Relaxed structures from a DFT study of F in place of O at the 180° domain wall on (100) in tetragonal PbTiO3

They can include metastable forms and reference structures, such as a clean host or a free molecule. Learned potentials proposed many of the starting structures, and made any amorphous part.

The defect with the wall at one place (FO107Pb36Ti36, charge +1), relaxed in r2SCAN+rVV10:
180
Lattice="8.2658 0 0 0 7.8106 0 0.0004 0.0001 35.1343" pbc="T T T"
Pb 4.103 0.192 0.013
Pb 8.236 0.192 0.013
O 2.049 1.871 0.003
O 6.182 1.872 0.003
Pb 4.104 4.098 0.013
Pb 8.235 4.098 0.014
O 2.049 5.777 0.002
O 6.182 5.776 0.002
O 0.084 1.924 1.923
O 4.217 1.924 1.923
Ti 1.895 2.01 1.948
Ti 6.028 2.01 1.948
O 0.084 5.829 1.923
O 4.217 5.829 1.923
Ti 1.896 5.915 1.948
Ti 6.028 5.915 1.948
O 2.157 3.883 1.965
O 6.29 3.883 1.966
O 2.157 7.788 1.965
O 6.29 7.789 1.965
Pb 3.778 0.037 3.904
Pb 7.911 0.037 3.904
O 2.193 1.928 3.908
O 6.326 1.928 3.909
Pb 3.778 3.942 3.904
Pb 7.911 3.942 3.904
O 2.193 5.834 3.909
O 6.326 5.834 3.908
O 0.102 1.937 5.86
O 4.235 1.937 5.86
Ti 1.874 1.963 5.854
Ti 6.007 1.963 5.854
O 2.198 3.894 5.862
O 6.33 3.894 5.861
O 0.102 5.843 5.86
O 4.234 5.843 5.86
Ti 1.874 5.868 5.854
Ti 6.007 5.868 5.854
O 2.198 7.799 5.862
O 6.33 7.799 5.862
Pb 3.779 0.037 7.796
Pb 7.912 0.036 7.796
O 2.196 1.929 7.811
O 6.329 1.929 7.811
Pb 3.779 3.942 7.796
Pb 7.912 3.942 7.795
O 2.197 5.834 7.812
O 6.329 5.834 7.811
O 0.09 1.926 9.799
O 4.223 1.926 9.798
Ti 1.9 2.009 9.761
Ti 6.032 2.01 9.761
O 2.167 3.884 9.759
O 6.3 3.884 9.759
O 0.09 5.83 9.798
O 4.223 5.83 9.8
Ti 1.9 5.915 9.762
Ti 6.033 5.915 9.762
O 2.166 7.789 9.758
O 6.299 7.789 9.758
Pb 4.087 0.19 11.686
Pb 8.217 0.188 11.683
O 2.063 1.873 11.715
O 6.196 1.871 11.714
Pb 4.083 4.093 11.683
Pb 8.215 4.093 11.681
O 2.063 5.777 11.717
O 6.199 5.778 11.716
O 4.006 1.918 13.645
O 8.142 1.919 13.643
Ti 2.194 2.004 13.644
Ti 6.331 2.003 13.644
O 4.009 5.824 13.647
Ti 2.196 5.908 13.646
Ti 6.328 5.908 13.647
O 1.941 3.879 13.692
O 6.073 3.879 13.69
O 8.141 5.824 13.653
O 1.94 7.783 13.691
O 6.073 7.784 13.689
Pb 0.302 0.017 15.581
Pb 4.436 0.022 15.578
O 1.89 1.924 15.626
O 6.026 1.924 15.623
Pb 0.3 3.946 15.582
Pb 4.435 3.94 15.579
O 1.892 5.831 15.632
O 6.017 5.831 15.627
Ti 2.183 1.95 17.542
Ti 6.343 1.949 17.54
O 3.964 1.935 17.586
O 8.115 1.936 17.58
O 1.874 3.89 17.594
O 6.009 3.887 17.579
O 3.964 5.841 17.587
O 8.102 5.841 17.571
Ti 2.193 5.855 17.566
Ti 6.333 5.854 17.562
O 1.874 7.796 17.595
O 6.008 7.798 17.581
Pb 4.403 0.054 19.44
Pb 4.409 3.843 19.444
Pb 0.289 0.015 19.495
O 1.858 1.938 19.528
O 5.993 1.936 19.519
Pb 0.29 3.878 19.495
O 6.016 5.84 19.536
O 1.857 5.843 19.556
Ti 2.183 1.941 21.472
O 3.951 1.936 21.474
O 8.085 1.941 21.474
Ti 6.316 1.953 21.472
O 1.862 3.916 21.475
O 6.015 3.9 21.475
Ti 2.243 5.846 21.471
O 4.04 5.845 21.473
F 8.046 5.844 21.474
Ti 6.046 5.859 21.471
O 1.86 7.775 21.474
O 6.018 7.783 21.474
Pb 0.286 0.012 23.447
O 1.855 1.939 23.419
O 5.99 1.937 23.428
Pb 0.286 3.874 23.447
O 1.854 5.845 23.391
O 6.013 5.843 23.412
Pb 4.401 0.05 23.502
Pb 4.406 3.84 23.497
Ti 2.178 1.943 25.401
O 3.958 1.939 25.357
Ti 6.338 1.942 25.403
O 8.108 1.94 25.364
O 1.868 3.893 25.355
O 6.003 3.889 25.369
Ti 2.188 5.848 25.375
O 3.957 5.845 25.356
Ti 6.328 5.848 25.379
O 8.096 5.845 25.372
O 1.868 7.798 25.355
O 6.002 7.801 25.37
O 1.879 1.938 27.323
O 6.015 1.938 27.325
O 1.88 5.844 27.317
O 6.006 5.843 27.323
Pb 0.294 3.912 27.358
Pb 4.429 3.907 27.361
Pb 0.295 7.794 27.358
Pb 4.429 7.799 27.361
O 3.977 1.938 29.281
O 8.112 1.937 29.282
Ti 2.206 1.951 29.297
Ti 6.341 1.951 29.297
O 1.884 3.893 29.269
O 6.017 3.892 29.271
O 3.979 5.843 29.278
O 8.112 5.843 29.273
Ti 2.207 5.856 29.294
Ti 6.339 5.856 29.293
O 1.884 7.797 29.269
O 6.017 7.797 29.271
O 1.893 1.927 31.229
O 6.025 1.927 31.23
O 1.893 5.832 31.227
O 6.027 5.832 31.228
Pb 0.307 0.03 31.253
Pb 4.439 0.031 31.253
Pb 0.306 3.936 31.253
Pb 4.439 3.935 31.253
O 4.006 1.922 33.212
O 8.139 1.922 33.211
Ti 2.194 2.007 33.201
Ti 6.327 2.007 33.2
O 1.935 3.881 33.167
O 6.068 3.881 33.168
O 4.006 5.827 33.211
O 8.139 5.827 33.212
Ti 2.194 5.912 33.2
Ti 6.327 5.912 33.199
O 1.935 7.786 33.167
O 6.068 7.787 33.168

The defect with the wall at one place (FO107Pb36Ti36, charge +1), relaxed in r2SCAN+rVV10:
180
Lattice="8.2658 0 0 0 7.8106 0 0.0004 0.0001 35.1343" pbc="T T T"
O 2.013 1.87 0.005
O 6.146 1.87 0.005
O 2.009 5.776 0.006
O 6.147 5.776 0.007
O 0.066 1.919 1.933
O 4.201 1.918 1.934
Ti 1.876 2.003 1.934
Ti 6.013 2.004 1.933
O 0.066 5.823 1.944
O 4.199 5.824 1.936
Ti 1.879 5.908 1.938
Ti 6.011 5.908 1.936
O 2.135 3.879 1.98
O 6.267 3.879 1.982
O 2.135 7.784 1.98
O 6.268 7.782 1.983
Pb 3.771 0.021 3.869
Pb 7.904 0.015 3.871
O 2.182 1.925 3.914
O 6.317 1.925 3.916
Pb 3.773 3.939 3.867
Pb 7.907 3.944 3.872
O 2.191 5.831 3.917
O 6.315 5.829 3.923
Ti 1.864 1.947 5.83
Ti 6.024 1.949 5.832
O 0.093 1.935 5.869
O 4.243 1.936 5.878
O 2.198 3.888 5.87
O 6.333 3.89 5.886
O 0.105 5.841 5.861
O 4.243 5.841 5.879
Ti 1.874 5.853 5.852
Ti 6.014 5.854 5.856
O 2.199 7.799 5.87
O 6.333 7.795 5.884
Pb 3.804 0.052 7.731
Pb 3.799 3.841 7.732
Pb 7.918 0.015 7.786
O 2.214 1.937 7.809
O 6.35 1.934 7.818
Pb 7.917 3.877 7.785
O 2.191 5.842 7.826
O 6.351 5.843 7.847
O 0.123 1.94 9.764
Ti 1.891 1.95 9.762
O 4.256 1.937 9.763
Ti 6.024 1.943 9.762
O 2.192 3.902 9.765
O 6.346 3.914 9.762
F 0.162 5.843 9.765
O 4.168 5.846 9.762
Ti 5.964 5.848 9.762
Ti 2.161 5.856 9.76
O 2.19 7.784 9.765
O 6.347 7.774 9.766
Pb 7.922 0.013 11.737
O 2.217 1.938 11.719
O 6.351 1.939 11.709
Pb 7.921 3.875 11.738
O 2.195 5.843 11.703
O 6.353 5.841 11.681
Pb 3.805 0.048 11.79
Pb 3.802 3.84 11.788
O 4.249 1.939 13.647
O 6.339 3.891 13.647
O 4.25 5.844 13.646
O 6.338 7.797 13.644
O 0.099 1.939 13.654
Ti 1.87 1.942 13.693
Ti 6.029 1.943 13.69
O 2.205 3.889 13.66
O 0.111 5.844 13.662
Ti 1.879 5.848 13.669
Ti 6.019 5.848 13.666
O 2.205 7.801 13.66
O 2.193 1.938 15.616
O 6.328 1.936 15.613
Pb 7.912 3.912 15.648
O 2.201 5.843 15.613
O 6.327 5.844 15.607
Pb 7.912 7.794 15.649
Pb 3.779 3.906 15.651
Pb 3.779 7.799 15.651
O 0.096 1.937 17.572
Ti 1.866 1.949 17.587
O 4.231 1.937 17.572
Ti 6.001 1.95 17.587
O 2.191 3.892 17.561
O 6.324 3.893 17.558
O 0.096 5.843 17.563
O 4.229 5.843 17.569
Ti 1.869 5.855 17.582
Ti 6.001 5.855 17.584
O 2.191 7.797 17.561
O 6.324 7.796 17.56
Pb 3.769 0.028 19.543
Pb 7.902 0.028 19.544
O 2.182 1.927 19.52
O 6.316 1.928 19.519
Pb 3.768 3.934 19.543
Pb 7.901 3.934 19.543
O 2.181 5.833 19.518
O 6.315 5.832 19.517
O 0.069 1.921 21.503
O 4.202 1.922 21.503
Ti 1.881 2.007 21.491
Ti 6.014 2.006 21.491
O 2.139 3.88 21.458
O 6.273 3.881 21.458
O 0.069 5.827 21.503
O 4.202 5.827 21.502
Ti 1.881 5.912 21.489
Ti 6.014 5.912 21.49
O 2.14 7.786 21.459
O 6.272 7.786 21.457
Pb 4.105 0.193 23.437
Pb 8.239 0.194 23.438
O 2.026 1.871 23.428
O 6.159 1.869 23.428
Pb 4.105 4.099 23.438
Pb 8.24 4.099 23.438
O 2.026 5.775 23.427
O 6.158 5.777 23.427
O 3.991 1.923 25.349
O 8.124 1.923 25.348
O 3.99 5.829 25.349
O 8.124 5.829 25.348
Ti 2.18 2.01 25.373
Ti 6.313 2.01 25.373
O 1.917 3.883 25.391
O 6.051 3.883 25.39
Ti 2.179 5.915 25.373
Ti 6.312 5.915 25.373
O 1.917 7.788 25.39
O 6.05 7.788 25.392
Pb 0.297 0.038 27.329
Pb 4.43 0.039 27.328
O 1.882 1.928 27.333
O 6.014 1.928 27.333
Pb 0.296 3.944 27.329
Pb 4.429 3.944 27.328
O 1.881 5.833 27.333
O 6.015 5.832 27.333
O 3.973 1.937 29.285
O 8.106 1.937 29.285
Ti 2.2 1.964 29.279
Ti 6.333 1.964 29.279
O 1.877 3.894 29.286
O 6.01 3.894 29.287
O 3.973 5.842 29.285
O 8.106 5.842 29.285
Ti 2.2 5.869 29.279
Ti 6.333 5.869 29.279
O 1.877 7.799 29.287
O 6.01 7.799 29.286
Pb 0.294 0.039 31.221
Pb 4.427 0.039 31.221
O 1.879 1.929 31.236
O 6.012 1.928 31.236
Pb 0.294 3.945 31.221
Pb 4.427 3.944 31.22
O 1.879 5.833 31.236
O 6.011 5.833 31.236
O 3.986 1.925 33.222
O 8.118 1.925 33.223
Ti 2.175 2.011 33.185
Ti 6.307 2.011 33.185
O 1.91 3.884 33.184
O 6.042 3.883 33.183
O 3.985 5.83 33.224
O 8.118 5.83 33.222
Ti 2.175 5.916 33.186
Ti 6.307 5.916 33.186
O 1.909 7.789 33.182
O 6.043 7.789 33.182
Pb 4.118 0.193 35.111
Pb 8.253 0.191 35.106
Pb 4.12 4.095 35.107
Pb 8.254 4.096 35.107

The defect with the wall at one place (FO107Pb36Ti36, charge +1), relaxed in r2SCAN+rVV10:
180
Lattice="8.2658 0 0 0 7.8106 0 0.0004 0.0001 35.1343" pbc="T T T"
O 2.009 1.875 0.005
O 6.142 1.875 0.005
O 2.009 5.781 0.005
O 6.142 5.781 0.005
O 0.062 1.923 1.935
O 4.195 1.923 1.936
Ti 1.874 2.007 1.935
Ti 6.007 2.007 1.935
O 0.062 5.828 1.936
O 4.195 5.828 1.936
Ti 1.874 5.912 1.935
Ti 6.007 5.912 1.935
O 2.13 3.883 1.979
O 6.263 3.883 1.978
O 2.13 7.788 1.98
O 6.263 7.788 1.979
Pb 3.766 0.035 3.872
Pb 7.898 0.035 3.872
O 2.177 1.929 3.916
O 6.311 1.929 3.916
Pb 3.766 3.941 3.872
Pb 7.899 3.94 3.872
O 2.178 5.834 3.916
O 6.31 5.834 3.916
Ti 1.867 1.96 5.839
Ti 6 1.96 5.841
Ti 1.867 5.865 5.841
Ti 6 5.865 5.841
O 0.094 1.939 5.869
O 4.227 1.939 5.869
O 2.189 3.895 5.877
O 6.322 3.895 5.877
O 0.094 5.844 5.869
O 4.227 5.844 5.87
O 2.189 7.801 5.876
O 6.322 7.8 5.875
Pb 3.779 0.028 7.764
Pb 7.912 0.028 7.764
O 2.198 1.933 7.82
O 6.33 1.932 7.819
Pb 3.779 3.933 7.765
Pb 7.911 3.933 7.765
O 2.195 5.84 7.822
O 6.33 5.839 7.821
Ti 1.904 2.001 9.749
O 0.101 1.929 9.806
O 4.234 1.93 9.811
Ti 6.038 2.001 9.751
O 2.182 3.889 9.777
O 6.316 3.889 9.775
O 0.101 5.84 9.816
O 4.23 5.837 9.812
Ti 1.908 5.904 9.754
Ti 6.037 5.903 9.753
O 2.186 7.794 9.78
O 6.318 7.793 9.778
Pb 4.03 0.149 11.641
Pb 8.161 0.134 11.633
O 2.1 1.886 11.719
O 6.24 1.885 11.716
Pb 4.041 4.068 11.655
Pb 8.169 4.065 11.651
O 2.103 5.792 11.726
O 6.229 5.791 11.72
Ti 2.183 1.995 13.628
Ti 6.356 1.989 13.63
Ti 6.344 5.899 13.648
O 4.01 1.919 13.678
O 8.167 1.921 13.669
O 1.954 3.879 13.708
O 6.091 3.876 13.692
O 4.013 5.821 13.678
O 8.152 5.827 13.658
Ti 2.2 5.9 13.652
O 1.962 7.784 13.713
O 6.09 7.787 13.696
Pb 4.406 0.096 15.505
Pb 4.433 3.875 15.517
Pb 0.309 0.045 15.578
O 1.89 1.926 15.633
O 6.024 1.924 15.623
Pb 0.315 3.907 15.576
O 6.052 5.822 15.642
O 1.885 5.831 15.661
Ti 6.067 5.889 17.548
O 3.975 1.929 17.572
O 8.109 1.939 17.571
Ti 2.205 1.955 17.562
Ti 6.337 1.977 17.559
O 1.885 3.913 17.582
O 6.036 3.893 17.585
O 4.063 5.845 17.566
F 8.069 5.839 17.574
Ti 2.265 5.859 17.56
O 1.882 7.771 17.581
O 6.045 7.777 17.582
Pb 0.302 0.022 19.529
O 1.871 1.936 19.522
O 6.007 1.931 19.531
Pb 0.305 3.881 19.53
O 1.872 5.842 19.494
O 6.027 5.837 19.518
Pb 4.418 0.06 19.587
Pb 4.434 3.856 19.572
Ti 2.192 1.945 21.489
O 3.97 1.937 21.459
Ti 6.349 1.945 21.491
O 8.119 1.94 21.466
O 1.879 3.893 21.462
O 6.015 3.889 21.476
Ti 2.199 5.85 21.461
O 3.968 5.847 21.46
O 8.109 5.846 21.474
Ti 6.341 5.85 21.461
O 1.879 7.799 21.46
O 6.014 7.801 21.477
O 1.885 1.941 23.424
O 6.021 1.941 23.427
Pb 0.3 3.91 23.437
Pb 4.435 3.905 23.439
O 1.886 5.847 23.419
O 6.012 5.845 23.424
Pb 0.3 7.791 23.436
Pb 4.434 7.795 23.441
Ti 2.207 1.945 25.381
O 3.976 1.942 25.379
Ti 6.342 1.945 25.382
O 8.111 1.942 25.38
O 1.884 3.896 25.375
O 6.017 3.895 25.377
Ti 2.207 5.85 25.378
O 3.978 5.847 25.376
Ti 6.339 5.85 25.376
O 8.111 5.847 25.371
O 1.884 7.8 25.375
O 6.017 7.8 25.377
O 1.884 1.942 27.331
O 6.017 1.942 27.332
Pb 0.301 3.902 27.329
Pb 4.434 3.902 27.329
O 1.884 5.847 27.329
O 6.018 5.847 27.33
Pb 0.301 7.807 27.329
Pb 4.434 7.807 27.329
O 3.975 1.942 29.289
O 8.108 1.942 29.289
Ti 2.204 1.953 29.282
Ti 6.337 1.954 29.282
O 1.881 3.896 29.284
O 6.014 3.896 29.285
O 3.975 5.847 29.288
O 8.108 5.847 29.289
Ti 2.204 5.859 29.281
Ti 6.337 5.859 29.28
O 1.881 7.802 29.284
O 6.014 7.802 29.285
Pb 0.296 0.031 31.221
Pb 4.429 0.031 31.221
O 1.88 1.933 31.235
O 6.013 1.933 31.236
Pb 0.296 3.937 31.221
Pb 4.429 3.937 31.221
O 1.881 5.838 31.235
O 6.013 5.838 31.236
O 3.985 1.928 33.224
O 8.118 1.928 33.223
Ti 2.175 2.01 33.187
Ti 6.308 2.01 33.187
O 1.909 3.886 33.182
O 6.042 3.886 33.183
O 3.985 5.834 33.223
O 8.118 5.834 33.223
Ti 2.175 5.916 33.187
Ti 6.308 5.916 33.186
O 1.909 7.792 33.182
O 6.042 7.792 33.182
Pb 4.121 0.189 35.109
Pb 8.253 0.189 35.109
Pb 4.121 4.094 35.109
Pb 8.253 4.094 35.109

The defect with the wall at one place (FO107Pb36Ti36, charge +1), relaxed in r2SCAN+rVV10:
180
Lattice="8.2658 0 0 0 7.8106 0 0.0004 0.0001 35.1343" pbc="T T T"
O 2.019 1.876 0.003
O 6.152 1.875 0.003
O 2.019 5.781 0.003
O 6.152 5.781 0.003
O 0.061 1.925 1.929
O 4.194 1.925 1.929
Ti 1.873 2.009 1.938
Ti 6.006 2.009 1.938
O 0.061 5.83 1.929
O 4.194 5.83 1.929
Ti 1.873 5.914 1.938
Ti 6.006 5.914 1.938
O 2.13 3.885 1.974
O 6.263 3.885 1.973
O 2.13 7.79 1.973
O 6.263 7.79 1.973
Pb 3.757 0.033 3.884
Pb 7.89 0.033 3.884
O 2.169 1.931 3.912
O 6.303 1.932 3.912
Pb 3.757 3.939 3.884
Pb 7.89 3.938 3.884
O 2.17 5.837 3.912
O 6.302 5.836 3.912
Ti 1.851 1.955 5.841
Ti 5.984 1.955 5.842
Ti 1.851 5.86 5.843
Ti 5.984 5.86 5.842
O 0.079 1.942 5.862
O 4.212 1.942 5.861
O 2.173 3.897 5.87
O 6.307 3.897 5.871
O 0.079 5.847 5.861
O 4.213 5.847 5.862
O 2.173 7.802 5.871
O 6.307 7.802 5.87
Pb 3.759 0 7.778
Pb 7.893 0 7.778
O 2.175 1.944 7.817
O 6.307 1.942 7.817
Pb 3.759 3.905 7.778
Pb 7.893 3.904 7.778
O 2.173 5.848 7.819
O 6.308 5.849 7.819
Ti 1.855 1.948 9.745
Ti 5.99 1.949 9.746
Ti 1.859 5.854 9.749
Ti 5.989 5.854 9.744
O 0.085 1.945 9.772
O 4.219 1.945 9.775
O 2.179 3.898 9.78
O 6.313 3.899 9.778
O 4.218 5.85 9.774
O 0.086 5.85 9.783
O 2.18 7.803 9.779
O 6.312 7.802 9.781
Pb 3.762 0 11.668
O 2.178 1.942 11.724
O 6.318 1.946 11.724
Pb 3.761 3.909 11.667
Pb 7.899 3.915 11.666
O 2.192 5.85 11.727
O 6.314 5.846 11.729
Pb 7.898 7.805 11.667
O 0.073 1.942 13.706
O 4.229 1.945 13.709
Ti 1.857 1.958 13.652
Ti 6.028 1.961 13.653
O 2.187 3.894 13.678
O 6.32 3.897 13.695
O 0.093 5.847 13.693
O 4.233 5.845 13.726
Ti 1.873 5.867 13.669
Ti 6.016 5.868 13.662
O 2.185 7.804 13.682
O 6.317 7.801 13.685
Pb 3.888 0.109 15.514
Pb 3.874 3.891 15.499
Pb 7.991 0.049 15.579
O 2.145 1.932 15.608
O 6.268 1.92 15.617
Pb 7.99 3.94 15.569
O 2.13 5.826 15.635
O 6.325 5.84 15.64
O 4.012 1.937 17.596
O 8.155 1.932 17.589
Ti 2.201 1.996 17.576
Ti 6.345 1.998 17.58
O 1.987 3.907 17.587
O 6.165 3.904 17.568
F 8.213 5.847 17.567
Ti 2.227 5.895 17.558
O 4.105 5.851 17.55
Ti 6.015 5.9 17.56
O 1.989 7.77 17.58
O 6.152 7.775 17.574
Pb 0.305 0.038 19.525
O 1.894 1.932 19.526
O 6.03 1.939 19.532
Pb 0.312 3.905 19.531
O 1.905 5.841 19.5
O 6.071 5.834 19.507
Pb 4.409 0.094 19.592
Pb 4.428 3.865 19.592
O 3.987 1.944 21.44
O 3.991 5.847 21.447
O 8.14 1.942 21.457
Ti 2.202 1.953 21.494
Ti 6.369 1.952 21.499
O 1.901 3.897 21.459
O 6.034 3.894 21.472
O 8.128 5.849 21.467
Ti 2.218 5.859 21.463
Ti 6.359 5.86 21.459
O 1.903 7.802 21.462
O 6.034 7.806 21.467
O 1.902 1.945 23.422
O 6.036 1.943 23.422
Pb 0.318 3.919 23.446
Pb 4.453 3.915 23.447
O 1.903 5.849 23.417
O 6.028 5.851 23.419
Pb 0.319 7.794 23.445
Pb 4.453 7.798 23.449
Ti 2.222 1.949 25.387
O 3.991 1.945 25.376
Ti 6.356 1.949 25.388
O 8.125 1.945 25.377
O 1.899 3.899 25.372
O 6.032 3.899 25.37
Ti 2.222 5.854 25.383
O 3.993 5.851 25.371
Ti 6.354 5.854 25.38
O 8.126 5.851 25.366
O 1.899 7.803 25.371
O 6.031 7.804 25.372
Pb 0.314 0 27.337
Pb 4.447 0 27.338
O 1.897 1.944 27.328
O 6.03 1.945 27.328
Pb 0.314 3.905 27.338
Pb 4.447 3.906 27.338
O 1.897 5.85 27.326
O 6.032 5.849 27.326
O 3.986 1.944 29.285
O 8.119 1.944 29.285
Ti 2.216 1.956 29.287
Ti 6.348 1.956 29.288
O 1.892 3.898 29.279
O 6.025 3.898 29.28
O 3.986 5.849 29.284
O 8.12 5.849 29.285
Ti 2.215 5.862 29.286
Ti 6.348 5.862 29.285
O 1.892 7.804 29.28
O 6.025 7.804 29.28
Pb 0.305 0.033 31.23
Pb 4.439 0.033 31.231
O 1.89 1.934 31.233
O 6.023 1.934 31.233
Pb 0.305 3.939 31.23
Pb 4.438 3.94 31.231
O 1.89 5.839 31.232
O 6.023 5.839 31.232
O 3.993 1.929 33.219
O 8.125 1.929 33.22
Ti 2.182 2.012 33.191
Ti 6.315 2.012 33.192
O 1.919 3.887 33.177
O 6.052 3.887 33.177
O 3.992 5.834 33.219
O 8.126 5.834 33.219
Ti 2.182 5.917 33.191
Ti 6.315 5.917 33.191
O 1.919 7.792 33.177
O 6.052 7.792 33.177
Pb 4.11 0.192 35.122
Pb 8.243 0.192 35.122
Pb 4.11 4.098 35.122
Pb 8.243 4.097 35.122

The defect with the wall at one place (FO107Pb36Ti36, charge +1), relaxed in r2SCAN+rVV10:
180
Lattice="8.2658 0 0 0 7.8106 0 0.0004 0.0001 35.1343" pbc="T T T"
Pb 4.101 0.193 0.015
Pb 8.235 0.193 0.015
O 2.055 1.875 0
O 6.188 1.875 0
Pb 4.102 4.098 0.015
Pb 8.234 4.098 0.015
O 2.055 5.781 0
O 6.188 5.781 0
O 0.083 1.928 1.918
O 4.216 1.929 1.919
Ti 1.894 2.012 1.946
Ti 6.026 2.012 1.946
O 0.083 5.834 1.919
O 4.216 5.834 1.919
Ti 1.894 5.917 1.947
Ti 6.027 5.917 1.946
O 2.156 3.887 1.962
O 6.289 3.887 1.962
O 2.157 7.792 1.962
O 6.289 7.792 1.962
Pb 3.771 0.033 3.907
Pb 7.903 0.033 3.907
O 2.186 1.933 3.906
O 6.319 1.933 3.906
Pb 3.77 3.939 3.907
Pb 7.904 3.939 3.907
O 2.186 5.839 3.906
O 6.319 5.838 3.906
Ti 1.861 1.956 5.85
O 0.09 1.943 5.853
O 4.222 1.944 5.853
Ti 5.993 1.956 5.85
O 2.184 3.898 5.859
O 6.317 3.898 5.859
O 0.089 5.849 5.853
O 4.223 5.849 5.854
Ti 1.86 5.861 5.853
Ti 5.994 5.861 5.852
O 2.184 7.803 5.859
O 6.317 7.803 5.859
Pb 3.762 0 7.799
Pb 7.895 0.001 7.799
O 2.179 1.944 7.81
O 6.312 1.944 7.809
Pb 3.762 3.905 7.799
Pb 7.895 3.905 7.799
O 2.178 5.849 7.812
O 6.312 5.85 7.811
Ti 1.853 1.949 9.75
O 0.084 1.945 9.761
O 4.218 1.945 9.762
Ti 5.987 1.949 9.751
O 2.178 3.898 9.768
O 6.311 3.899 9.766
O 0.084 5.85 9.772
Ti 1.855 5.854 9.757
O 4.216 5.85 9.768
Ti 5.987 5.854 9.755
O 2.178 7.803 9.767
O 6.31 7.803 9.767
O 2.173 1.942 11.716
O 6.308 1.944 11.716
Pb 3.757 3.916 11.689
Pb 7.892 3.92 11.691
O 6.307 5.848 11.72
O 2.182 5.85 11.719
Pb 3.757 7.799 11.688
Pb 7.891 7.794 11.691
Ti 1.841 1.952 13.638
Ti 6.007 1.953 13.643
O 0.07 1.942 13.682
O 4.223 1.943 13.698
O 2.176 3.893 13.666
O 6.309 3.896 13.678
O 0.081 5.848 13.671
O 4.218 5.846 13.691
Ti 1.851 5.86 13.679
Ti 5.991 5.859 13.675
O 2.176 7.805 13.672
O 6.306 7.802 13.675
Pb 3.801 0.098 15.544
Pb 3.782 3.869 15.543
Pb 7.906 0.042 15.611
O 2.179 1.938 15.606
O 6.316 1.931 15.611
Pb 7.898 3.907 15.605
O 2.139 5.831 15.632
O 6.304 5.839 15.637
O 0.054 1.928 17.549
O 4.197 1.938 17.542
Ti 1.865 2.002 17.557
Ti 6.008 2 17.562
O 2.041 3.902 17.571
O 6.224 3.906 17.551
O 4.104 5.849 17.588
F 8.26 5.848 17.571
Ti 2.194 5.904 17.577
Ti 5.983 5.898 17.58
O 2.059 7.773 17.564
O 6.218 7.768 17.558
O 1.942 1.917 19.521
O 6.065 1.93 19.529
O 1.882 5.838 19.499
O 6.079 5.823 19.503
Pb 0.217 0.055 19.557
Pb 4.32 0.115 19.621
Pb 0.218 3.945 19.57
Pb 4.334 3.896 19.638
O 3.98 1.944 21.429
O 8.136 1.941 21.431
O 1.889 3.897 21.442
O 3.975 5.844 21.413
O 8.115 5.845 21.446
Ti 2.181 1.962 21.484
Ti 6.352 1.958 21.486
O 6.021 3.894 21.459
Ti 2.192 5.869 21.475
Ti 6.336 5.869 21.469
O 1.892 7.8 21.455
O 6.024 7.804 21.456
O 1.89 1.945 23.415
O 6.031 1.941 23.414
O 1.895 5.844 23.409
O 6.016 5.848 23.41
Pb 4.447 0.001 23.469
Pb 0.309 3.917 23.471
Pb 4.448 3.91 23.47
Pb 0.31 7.807 23.47
Ti 2.218 1.95 25.391
O 3.99 1.944 25.362
Ti 6.353 1.949 25.393
O 8.124 1.944 25.367
O 1.895 3.898 25.361
O 6.03 3.897 25.358
O 3.991 5.849 25.364
O 8.122 5.849 25.356
Ti 2.22 5.854 25.393
Ti 6.349 5.855 25.389
O 1.896 7.802 25.357
O 6.028 7.803 25.359
O 1.901 1.942 27.32
O 6.034 1.943 27.321
O 1.901 5.849 27.319
O 6.035 5.848 27.319
Pb 0.316 0.001 27.359
Pb 4.449 0.001 27.359
Pb 0.316 3.905 27.359
Pb 4.449 3.905 27.359
O 3.996 1.942 29.277
O 8.129 1.942 29.276
Ti 2.225 1.955 29.295
Ti 6.357 1.955 29.296
O 1.902 3.896 29.267
O 6.035 3.896 29.268
O 3.996 5.847 29.276
O 8.129 5.847 29.277
Ti 2.224 5.86 29.296
Ti 6.358 5.86 29.295
O 1.902 7.802 29.268
O 6.035 7.802 29.267
O 1.906 1.931 31.226
O 6.039 1.931 31.226
O 1.907 5.836 31.226
O 6.039 5.836 31.226
Pb 0.319 0.034 31.254
Pb 4.452 0.033 31.253
Pb 0.319 3.939 31.254
Pb 4.452 3.939 31.254
O 4.015 1.925 33.209
O 8.147 1.925 33.209
Ti 2.203 2.009 33.199
Ti 6.336 2.009 33.2
O 1.945 3.885 33.165
O 6.078 3.885 33.165
O 4.014 5.83 33.209
O 8.148 5.83 33.209
Ti 2.203 5.915 33.2
Ti 6.336 5.915 33.199
O 1.945 7.79 33.165
O 6.078 7.79 33.165
